Relaxed structures: Ibam SiS2(110) on Fd-3m Si(100)

2 cells of SiS2(110) on 4 of Si(100), with [001] along [001]; the film is strained by −1.4% and −1.7% in the plane and +0.7% along its normal. The learned potential PET-MAD placed the film on the substrate, for up to three pairs of terminations. DFT then relaxed up to 6 Å on each side of the interface, with the rest of the substrate held and the rest of the film rigid, and the same atoms of each slab alone.

The interface (8 H, 32 S and 84 Si atoms), relaxed in r2SCAN+rVV10:
124
Lattice="3.8403 3.8403 0 -7.6806 7.6806 0 0 0 56" pbc="T T F"
H -1.917 5.5 6.734
H 1.923 5.5 6.734
H -5.758 9.34 6.734
H -1.917 9.34 6.734
H -1.926 3.691 7.884
H 1.915 3.691 7.884
H -5.766 7.531 7.884
H -1.926 7.531 7.884
Si -1.92 2.223 8.107
Si 1.92 2.223 8.107
Si -5.761 6.063 8.107
Si -1.92 6.063 8.107
Si -0.001 1.896 9.398
Si -3.842 5.736 9.398
Si -0.001 5.736 9.398
Si -3.842 9.576 9.398
Si 0 3.818 10.755
Si -3.84 7.658 10.755
Si 0 7.658 10.755
Si -3.84 11.498 10.755
Si -1.921 3.842 12.111
Si 1.92 3.842 12.111
Si -5.761 7.683 12.111
Si -1.921 7.683 12.111
Si -1.92 1.92 13.466
Si 1.92 1.92 13.466
Si -5.76 5.76 13.466
Si -1.92 5.76 13.466
Si 0 1.92 14.823
Si -3.84 5.76 14.823
Si 0 5.76 14.823
Si -3.84 9.601 14.823
Si 0 0 16.181
Si -3.84 3.84 16.181
Si 0 3.84 16.181
Si -3.84 7.681 16.181
Si -1.92 3.84 17.539
Si 1.92 3.84 17.539
Si -5.76 7.681 17.539
Si -1.92 7.681 17.539
Si -1.92 1.92 18.897
Si 1.92 1.92 18.897
Si -5.76 5.76 18.897
Si -1.92 5.76 18.897
Si 0 1.92 20.254
Si -3.84 5.76 20.254
Si 0 5.76 20.254
Si -3.84 9.601 20.254
Si 0 0 21.612
Si -3.84 3.84 21.612
Si 0 3.84 21.612
Si -3.84 7.681 21.612
Si -1.92 3.84 22.97
Si 1.92 3.84 22.97
Si -5.76 7.681 22.97
Si -1.92 7.681 22.97
Si -1.92 1.92 24.328
Si 1.92 1.92 24.328
Si -5.76 5.76 24.328
Si -1.92 5.76 24.328
Si 0.001 5.763 25.606
Si -3.84 9.6 25.643
Si 0.004 1.902 25.748
Si -3.848 5.779 25.749
Si 0.032 3.927 27.011
Si -0.023 7.597 27.021
Si -3.868 7.77 27.092
Si -3.821 11.43 27.091
Si -1.904 3.82 28.338
Si 1.889 3.727 28.439
Si -1.896 7.741 28.443
Si -5.771 7.704 28.516
Si -2.864 5.758 29.23
Si -0.997 1.863 29.298
Si -5.115 5.755 29.748
Si 1.294 1.913 29.839
S -2.297 2.342 31.501
S -3.796 8.098 31.721
S -1.635 5.554 32.736
S -7.202 7.611 32.718
Si -1.463 3.476 33.115
Si 0.437 5.354 33.146
Si -5.139 7.476 33.241
Si -3.223 9.407 33.283
S 0.618 3.277 33.472
S -5.009 5.431 33.812
S -2.637 2.722 34.713
S -4.54 8.77 34.828
S -0.118 0.437 36.401
S -2.043 6.199 36.398
S 0.425 3.736 37.559
S -5.335 5.656 37.559
Si 0.576 1.661 37.993
Si 2.498 3.581 37.995
Si -3.263 5.501 37.995
Si -1.345 7.421 37.993
S -3.112 3.427 38.43
S -5.032 9.187 38.43
S -0.645 0.963 39.586
S -2.565 6.724 39.586
S -0.068 4.225 41.245
S -5.829 6.145 41.245
S -3.363 3.684 42.401
S -5.284 9.444 42.401
Si -1.291 3.529 42.837
Si 0.627 5.45 42.836
Si -5.133 7.37 42.836
Si -3.211 9.29 42.837
S -1.14 1.455 43.272
S -3.06 7.215 43.272
S -0.593 4.752 44.428
S -6.354 6.672 44.428
S 1.847 2.304 46.103
S -3.914 4.224 46.103
S -1.427 1.737 47.35
S -3.347 7.497 47.35
Si 0.662 1.569 47.707
Si 2.58 3.488 47.705
Si -3.181 5.408 47.705
Si -1.258 7.33 47.707
S -1.095 5.246 48.076
S -6.856 7.166 48.076
S 1.401 2.751 49.312
S -4.359 4.671 49.312

The strained slab of Ibam SiS2(110) alone (32 S and 16 Si atoms), relaxed in r2SCAN+rVV10:
48
Lattice="3.8403 3.8403 0 -7.6806 7.6806 0 0 0 32" pbc="T T F"
S -2.134 2.463 7.108
S -4.045 8.226 7.111
S -1.551 5.719 8.352
S -7.304 7.644 8.351
Si -1.388 3.631 8.716
Si 0.537 5.556 8.716
Si -5.217 7.481 8.717
Si -3.301 9.397 8.718
S 0.705 3.463 9.058
S -5.049 5.389 9.063
S -2.562 2.891 10.326
S -4.479 8.659 10.327
S -0.111 0.446 11.99
S -2.031 6.207 11.99
S 0.432 3.747 13.148
S -5.328 5.667 13.148
Si 0.583 1.673 13.582
Si 2.505 3.593 13.584
Si -3.256 5.513 13.584
Si -1.337 7.433 13.582
S -3.105 3.439 14.019
S -5.025 9.199 14.019
S -0.638 0.975 15.175
S -2.558 6.736 15.175
S -0.061 4.237 16.833
S -5.821 6.157 16.833
S -3.356 3.696 17.99
S -5.277 9.456 17.99
Si -1.284 3.541 18.425
Si 0.634 5.461 18.424
Si -5.126 7.382 18.424
Si -3.204 9.301 18.425
S -1.133 1.467 18.861
S -3.053 7.227 18.861
S -0.586 4.764 20.017
S -6.347 6.684 20.017
S 1.854 2.316 21.691
S -3.906 4.236 21.691
S -1.42 1.749 22.938
S -3.34 7.509 22.938
Si 0.669 1.581 23.295
Si 2.587 3.5 23.294
Si -3.174 5.42 23.294
Si -1.251 7.342 23.295
S -1.088 5.258 23.665
S -6.848 7.178 23.665
S 1.408 2.763 24.901
S -4.352 4.683 24.901
